Relaxed structures: Fm-3m Al(110) on P63mc GaN(11-20)

8 cells of Al(110) on 3 of GaN(11-20), with [1-10] along [1-100]; the film is strained by −2.0% and −2.3% in the plane and +2.4% along its normal. The learned potential PET-MAD placed the film on the substrate, for up to three pairs of terminations. DFT then relaxed up to 6 Å on each side of the interface, with the rest of the substrate held and the rest of the film rigid, and the same atoms of each slab alone.

The interface (Al72Ga72N72), relaxed in r2SCAN+rVV10:
216
Lattice="0 5.512 0 -15.5482 0 0 0 0 44.8" pbc="T T F"
N -12.298 0.934 6.895
N -7.115 0.934 6.895
N -1.933 0.934 6.895
N -14.89 4.575 6.896
N -9.708 4.575 6.896
N -4.525 4.575 6.896
Ga -10.491 0.725 7.123
Ga -5.309 0.725 7.123
Ga -0.126 0.725 7.123
Ga -13.083 4.783 7.122
Ga -7.901 4.783 7.122
Ga -2.718 4.783 7.122
Ga -12.957 1.857 8.444
Ga -7.774 1.857 8.444
Ga -2.591 1.857 8.444
Ga -10.367 3.653 8.443
Ga -5.184 3.653 8.443
Ga -0.002 3.653 8.443
N -14.906 1.835 8.482
N -9.723 1.835 8.482
N -4.54 1.835 8.482
N -12.315 3.675 8.482
N -7.133 3.675 8.482
N -1.95 3.675 8.482
N -12.325 0.927 10.072
Ga -10.371 0.911 10.099
N -7.143 0.927 10.072
Ga -5.188 0.911 10.099
N -1.96 0.927 10.072
Ga -0.005 0.911 10.099
N -14.917 4.583 10.071
Ga -12.962 4.6 10.099
N -9.734 4.583 10.071
Ga -7.779 4.6 10.099
N -4.551 4.583 10.071
Ga -2.597 4.6 10.099
N -14.909 1.837 11.666
Ga -12.957 1.837 11.666
N -9.727 1.837 11.666
Ga -7.774 1.837 11.666
N -4.544 1.837 11.666
Ga -2.592 1.837 11.666
N -12.318 3.675 11.666
Ga -10.366 3.675 11.666
N -7.135 3.675 11.666
Ga -5.183 3.675 11.666
N -1.953 3.675 11.666
Ga 0 3.675 11.666
N -12.318 0.919 13.258
Ga -10.366 0.919 13.258
N -7.135 0.919 13.258
Ga -5.183 0.919 13.258
N -1.953 0.919 13.258
Ga 0 0.919 13.258
N -14.909 4.593 13.258
Ga -12.957 4.593 13.258
N -9.727 4.593 13.258
Ga -7.774 4.593 13.258
N -4.544 4.593 13.258
Ga -2.592 4.593 13.258
N -14.909 1.837 14.849
Ga -12.957 1.837 14.849
N -9.727 1.837 14.849
Ga -7.774 1.837 14.849
N -4.544 1.837 14.849
Ga -2.592 1.837 14.849
N -12.318 3.675 14.849
Ga -10.366 3.675 14.849
N -7.135 3.675 14.849
Ga -5.183 3.675 14.849
N -1.953 3.675 14.849
Ga 0 3.675 14.849
N -12.318 0.919 16.44
Ga -10.366 0.919 16.44
N -7.135 0.919 16.44
Ga -5.183 0.919 16.44
N -1.953 0.919 16.44
Ga 0 0.919 16.44
N -14.909 4.593 16.44
Ga -12.957 4.593 16.44
N -9.727 4.593 16.44
Ga -7.774 4.593 16.44
N -4.544 4.593 16.44
Ga -2.592 4.593 16.44
N -14.909 1.837 18.031
Ga -12.957 1.837 18.031
N -9.727 1.837 18.031
Ga -7.774 1.837 18.031
N -4.544 1.837 18.031
Ga -2.592 1.837 18.031
N -12.318 3.675 18.031
Ga -10.366 3.675 18.031
N -7.135 3.675 18.031
Ga -5.183 3.675 18.031
N -1.953 3.675 18.031
Ga 0 3.675 18.031
N -12.323 0.92 19.617
Ga -10.373 0.92 19.605
N -7.133 0.924 19.62
Ga -5.183 0.918 19.62
N -1.951 0.912 19.614
Ga 0.001 0.914 19.626
N -14.908 4.589 19.62
Ga -12.957 4.595 19.619
N -9.726 4.601 19.614
Ga -7.774 4.6 19.625
N -4.549 4.593 19.617
Ga -2.599 4.593 19.605
N -14.915 1.826 21.226
Ga -12.966 1.844 21.209
N -4.54 1.838 21.205
Ga -2.591 1.833 21.2
N -9.726 1.853 21.173
Ga -7.779 1.855 21.2
N -12.315 3.676 21.205
Ga -10.365 3.681 21.2
N -7.141 3.689 21.225
Ga -5.192 3.67 21.209
N -1.952 3.661 21.173
Ga -0.005 3.66 21.2
Ga -10.384 0.936 22.739
Ga -2.61 4.578 22.74
Ga -15.522 0.893 22.834
N -12.331 0.915 22.78
N -7.131 0.945 22.789
Ga -5.186 0.921 22.797
N -1.925 0.885 22.776
N -14.905 4.571 22.789
Ga -12.959 4.593 22.797
N -9.699 4.629 22.776
Ga -7.747 4.623 22.833
N -4.556 4.6 22.78
N -9.74 1.883 24.29
N -1.966 3.632 24.292
N -14.88 1.793 24.437
Ga -7.772 1.847 24.371
N -4.541 1.846 24.357
Ga -2.544 1.775 24.368
Ga -15.546 3.671 24.372
N -12.315 3.668 24.357
Ga -10.318 3.741 24.37
N -7.106 3.725 24.437
Ga -12.891 1.778 24.477
Ga -5.118 3.737 24.476
Al -10.632 1.183 25.798
Al -2.865 4.328 25.8
Al -4.408 1.054 26.045
Al -12.184 4.467 26.042
Al -15.313 1.478 26.258
Al -7.543 4.048 26.256
Al -7.503 1.203 26.746
Al -15.277 4.324 26.744
Al -1.816 0.147 27.818
Al -9.61 2.713 27.804
Al -1.832 2.82 27.81
Al -9.586 5.387 27.833
Al -5.61 2.729 27.935
Al -13.385 2.8 27.936
Al -13.434 0.149 28.03
Al -5.662 5.379 28.032
Al -3.7 1.386 29.323
Al -11.475 4.143 29.325
Al -7.647 1.34 29.394
Al -15.425 1.449 29.406
Al -11.461 1.388 29.355
Al -7.65 4.08 29.407
Al -3.686 4.143 29.354
Al -15.421 4.191 29.393
Al -13.438 0.023 30.826
Al -1.798 0.028 30.811
Al -9.575 2.749 30.813
Al -5.663 2.746 30.8
Al -13.438 2.783 30.801
Al -1.801 2.781 30.813
Al -9.572 5.501 30.813
Al -5.663 5.506 30.826
Al -15.396 1.386 32.274
Al -11.509 1.386 32.274
Al -7.622 1.386 32.274
Al -3.735 1.386 32.274
Al -15.396 4.142 32.274
Al -11.509 4.142 32.274
Al -7.622 4.142 32.274
Al -3.735 4.142 32.274
Al -13.454 0.005 33.734
Al -9.567 0.005 33.734
Al -5.68 0.005 33.734
Al -1.793 0.005 33.734
Al -13.454 2.761 33.734
Al -9.567 2.761 33.734
Al -5.68 2.761 33.734
Al -1.793 2.761 33.734
Al -15.394 1.379 35.145
Al -11.507 1.379 35.145
Al -7.62 1.379 35.145
Al -3.733 1.379 35.145
Al -15.394 4.135 35.145
Al -11.507 4.135 35.145
Al -7.62 4.135 35.145
Al -3.733 4.135 35.145
Al -13.451 2.752 36.62
Al -9.564 2.752 36.62
Al -5.677 2.752 36.62
Al -1.79 2.752 36.62
Al -13.451 5.508 36.62
Al -9.564 5.508 36.62
Al -5.677 5.508 36.62
Al -1.79 5.508 36.62
Al -15.394 1.372 37.999
Al -11.507 1.372 37.999
Al -7.62 1.372 37.999
Al -3.732 1.372 37.999
Al -15.394 4.128 37.999
Al -11.507 4.128 37.999
Al -7.62 4.128 37.999
Al -3.732 4.128 37.999

The strained slab of Fm-3m Al(110) alone (Al72), relaxed in r2SCAN+rVV10:
72
Lattice="0 5.512 0 -15.5482 0 0 0 0 25.6" pbc="T T F"
Al -15.395 1.393 7.076
Al -11.506 1.392 7.076
Al -7.62 1.392 7.075
Al -3.733 1.393 7.076
Al -15.395 4.149 7.076
Al -11.506 4.149 7.076
Al -7.62 4.148 7.076
Al -3.733 4.149 7.076
Al -13.45 0.016 8.456
Al -9.563 0.015 8.457
Al -5.676 0.015 8.456
Al -1.789 0.016 8.457
Al -13.45 2.772 8.456
Al -9.563 2.771 8.457
Al -5.676 2.771 8.456
Al -1.789 2.772 8.457
Al -15.394 1.396 9.9
Al -11.507 1.396 9.9
Al -7.62 1.396 9.901
Al -3.733 1.396 9.9
Al -15.394 4.152 9.9
Al -11.507 4.152 9.9
Al -7.62 4.152 9.901
Al -3.733 4.152 9.9
Al -13.45 0.021 11.325
Al -9.563 0.021 11.326
Al -5.676 0.021 11.325
Al -1.789 0.021 11.326
Al -13.451 2.777 11.325
Al -9.563 2.777 11.326
Al -5.676 2.777 11.325
Al -1.789 2.777 11.326
Al -15.394 1.402 12.798
Al -11.507 1.402 12.798
Al -7.62 1.402 12.798
Al -3.733 1.402 12.798
Al -15.394 4.158 12.798
Al -11.507 4.158 12.798
Al -7.62 4.158 12.798
Al -3.733 4.158 12.798
Al -13.452 0.021 14.258
Al -9.565 0.021 14.258
Al -5.678 0.021 14.258
Al -1.791 0.021 14.258
Al -13.452 2.777 14.258
Al -9.565 2.777 14.258
Al -5.678 2.777 14.258
Al -1.791 2.777 14.258
Al -15.392 1.395 15.669
Al -11.505 1.395 15.669
Al -7.618 1.395 15.669
Al -3.731 1.395 15.669
Al -15.392 4.151 15.669
Al -11.505 4.151 15.669
Al -7.618 4.151 15.669
Al -3.731 4.151 15.669
Al -13.449 0.012 17.144
Al -9.562 0.012 17.144
Al -5.675 0.012 17.144
Al -1.788 0.012 17.144
Al -13.449 2.768 17.144
Al -9.562 2.768 17.144
Al -5.675 2.768 17.144
Al -1.788 2.768 17.144
Al -15.392 1.388 18.523
Al -11.505 1.388 18.523
Al -7.618 1.388 18.523
Al -3.731 1.388 18.523
Al -15.392 4.144 18.523
Al -11.505 4.144 18.523
Al -7.618 4.144 18.523
Al -3.731 4.144 18.523
